Relaxed structures: P63/mmc Sr(10-11) on Fm-3m ZrN(100)

4 cells of Sr(10-11) on 13 of ZrN(100), with [01-1-1] along [01-2]; the film is strained by +2.0% and −2.4% in the plane and +0.2% along its normal. The learned potential PET-MAD placed the film on the substrate, for up to three pairs of terminations. DFT then relaxed up to 6 Å on each side of the interface, with the rest of the substrate held and the rest of the film rigid, and the same atoms of each slab alone.

The interface (N78Sr32Zr78), relaxed in r2SCAN+rVV10:
188
Lattice="3.2387 9.716 0 -12.9546 3.2387 0 0 0 38.4" pbc="T T F"
N -12.95 3.24 6.908
N -9.712 3.24 6.908
N -6.473 3.24 6.908
N -3.234 3.24 6.908
N 0.004 3.24 6.908
N -9.712 6.478 6.908
N -6.473 6.478 6.908
N -3.234 6.478 6.908
N 0.004 6.478 6.908
N -9.712 9.717 6.908
N -6.473 9.717 6.908
N -3.234 9.717 6.908
N 0.004 9.717 6.908
Zr -4.856 1.62 7.111
Zr -1.618 1.62 7.111
Zr -11.334 4.858 7.111
Zr -8.095 4.858 7.111
Zr -4.856 4.858 7.111
Zr -1.618 4.858 7.111
Zr 1.621 4.858 7.111
Zr -8.095 8.097 7.111
Zr -4.856 8.097 7.111
Zr -1.618 8.097 7.111
Zr 1.621 8.097 7.111
Zr -8.095 11.336 7.111
Zr -4.856 11.336 7.111
N -4.856 1.619 9.263
N -1.617 1.619 9.263
Zr -9.716 3.237 9.295
Zr -6.478 3.237 9.295
Zr -3.239 3.237 9.295
Zr -0.001 3.237 9.295
N -11.333 4.857 9.263
N -8.095 4.857 9.263
N -4.856 4.857 9.263
N -1.617 4.857 9.263
Zr -9.716 6.476 9.295
Zr -6.478 6.476 9.295
Zr -3.239 6.476 9.295
Zr 0 6.476 9.295
N -11.333 8.096 9.263
N -8.095 8.096 9.263
N -4.856 8.096 9.263
N -1.617 8.096 9.263
N 1.621 8.096 9.263
Zr -9.716 9.715 9.295
Zr -6.478 9.715 9.295
Zr -3.239 9.715 9.295
Zr 0 9.715 9.295
Zr 3.238 9.715 9.295
N -8.095 11.334 9.263
N -4.856 11.334 9.263
N 0 0 11.572
Zr -4.858 1.619 11.572
Zr -1.619 1.619 11.572
N -9.716 3.239 11.572
N -6.477 3.239 11.572
N -3.239 3.239 11.572
N 0 3.239 11.572
Zr -11.335 4.858 11.572
Zr -8.097 4.858 11.572
Zr -4.858 4.858 11.572
Zr -1.619 4.858 11.572
Zr 1.619 4.858 11.572
N -9.716 6.477 11.572
N -6.477 6.477 11.572
N -3.239 6.477 11.572
N 0 6.477 11.572
Zr -8.097 8.097 11.572
Zr -4.858 8.097 11.572
Zr -1.619 8.097 11.572
Zr 1.619 8.097 11.572
N -9.716 9.716 11.572
N -6.477 9.716 11.572
N -3.239 9.716 11.572
N 0 9.716 11.572
Zr -8.097 11.335 11.572
Zr -4.858 11.335 11.572
Zr 0 0 13.862
N -4.858 1.619 13.862
N -1.619 1.619 13.862
Zr -9.716 3.239 13.862
Zr -6.477 3.239 13.862
Zr -3.239 3.239 13.862
Zr 0 3.239 13.862
N -11.335 4.858 13.862
N -8.097 4.858 13.862
N -4.858 4.858 13.862
N -1.619 4.858 13.862
N 1.619 4.858 13.862
Zr -9.716 6.477 13.862
Zr -6.477 6.477 13.862
Zr -3.239 6.477 13.862
Zr 0 6.477 13.862
N -8.097 8.097 13.862
N -4.858 8.097 13.862
N -1.619 8.097 13.862
N 1.619 8.097 13.862
Zr -9.716 9.716 13.862
Zr -6.477 9.716 13.862
Zr -3.239 9.716 13.862
Zr 0 9.716 13.862
N -8.097 11.335 13.862
N -4.858 11.335 13.862
Zr -1.619 1.624 16.118
Zr -11.347 4.86 16.148
Zr -8.092 4.864 16.129
Zr -11.334 8.095 16.115
Zr -1.627 8.096 16.121
Zr 1.63 8.092 16.149
Zr -8.098 11.328 16.119
N -0.001 0 16.171
Zr -4.854 1.63 16.159
N -9.717 3.238 16.157
N -6.482 3.24 16.177
N -3.239 3.239 16.195
N -0.007 3.245 16.168
Zr -4.854 4.859 16.172
Zr -1.634 4.86 16.161
N -9.716 6.479 16.171
N -6.473 6.477 16.191
N -3.246 6.483 16.19
N -0.002 6.476 16.161
Zr -8.085 8.094 16.163
Zr -4.865 8.103 16.171
N -9.71 9.708 16.173
N -6.479 9.717 16.204
N -3.237 9.72 16.186
N 0 9.717 16.162
Zr -4.865 11.329 16.168
Zr -9.755 3.276 18.316
Zr -0.002 3.253 18.335
Zr -9.744 6.461 18.346
Zr 0.017 6.491 18.324
Zr -9.709 9.694 18.342
Zr 0.024 9.688 18.321
Zr 3.233 9.712 18.34
N -1.624 1.623 18.408
Zr -6.486 3.228 18.361
Zr -3.224 3.229 18.398
N -8.092 4.855 18.447
N 1.614 4.86 18.399
Zr -6.482 6.479 18.389
Zr -3.241 6.496 18.384
N -1.626 8.102 18.422
Zr -6.491 9.725 18.412
Zr -3.218 9.733 18.378
N -8.097 11.334 18.41
N -4.808 1.591 18.528
N -4.888 4.848 18.515
N -1.599 4.877 18.54
N -4.825 8.117 18.52
N -4.902 11.373 18.526
N -11.374 4.869 18.566
N -8.121 8.081 18.564
N 1.642 8.076 18.554
Sr -8.563 2.143 21.22
Sr -1.41 5.101 21.211
Sr -4.237 1.19 21.343
Sr -5.366 4.744 21.32
Sr -8.331 7.771 21.336
Sr 1.873 7.919 21.273
Sr -11.79 4.93 21.363
Sr -4.333 8.261 21.423
Sr 1.585 5.155 24.406
Sr -7.378 10.282 24.392
Sr -2.587 3.625 24.547
Sr -6.48 2.009 24.597
Sr -1.614 7.873 24.733
Sr -9.641 4.675 24.89
Sr -5.758 6.404 25.008
Sr 2.35 9.633 24.982
Sr -3.817 1.324 27.715
Sr 0.231 2.944 27.715
Sr -8.675 7.802 27.715
Sr -4.627 9.421 27.715
Sr -7.155 3.895 28.264
Sr -3.107 5.515 28.264
Sr 0.942 7.134 28.264
Sr -7.965 11.992 28.264
Sr -1.158 0.539 30.952
Sr -10.064 5.397 30.952
Sr -6.016 7.016 30.952
Sr -1.967 8.636 30.952
Sr -4.517 3.112 31.468
Sr -0.469 4.731 31.468
Sr -9.375 9.589 31.468
Sr -5.327 11.208 31.468

The strained slab of P63/mmc Sr(10-11) alone (Sr32), relaxed in r2SCAN+rVV10:
32
Lattice="3.2387 9.716 0 -12.9546 3.2387 0 0 0 24" pbc="T T F"
Sr -9.093 2.89 6.88
Sr -5.047 4.511 6.879
Sr -0.997 6.125 6.873
Sr -9.904 10.986 6.873
Sr 0.499 2.22 7.398
Sr -8.409 7.078 7.398
Sr -4.358 8.697 7.399
Sr -0.313 10.318 7.395
Sr -6.464 2.114 10.081
Sr -2.417 3.733 10.078
Sr 1.631 5.352 10.078
Sr -7.276 10.21 10.078
Sr -9.814 4.683 10.629
Sr -5.765 6.302 10.629
Sr -1.716 7.922 10.629
Sr 2.331 9.541 10.627
Sr -3.838 1.367 13.375
Sr 0.211 2.986 13.375
Sr -8.696 7.844 13.375
Sr -4.647 9.463 13.375
Sr -7.175 3.938 13.923
Sr -3.127 5.557 13.923
Sr 0.921 7.176 13.923
Sr -7.985 12.034 13.923
Sr -1.178 0.581 16.611
Sr -10.084 5.439 16.611
Sr -6.036 7.059 16.611
Sr -1.987 8.678 16.611
Sr -4.538 3.154 17.127
Sr -0.489 4.773 17.127
Sr -9.396 9.631 17.127
Sr -5.347 11.251 17.127
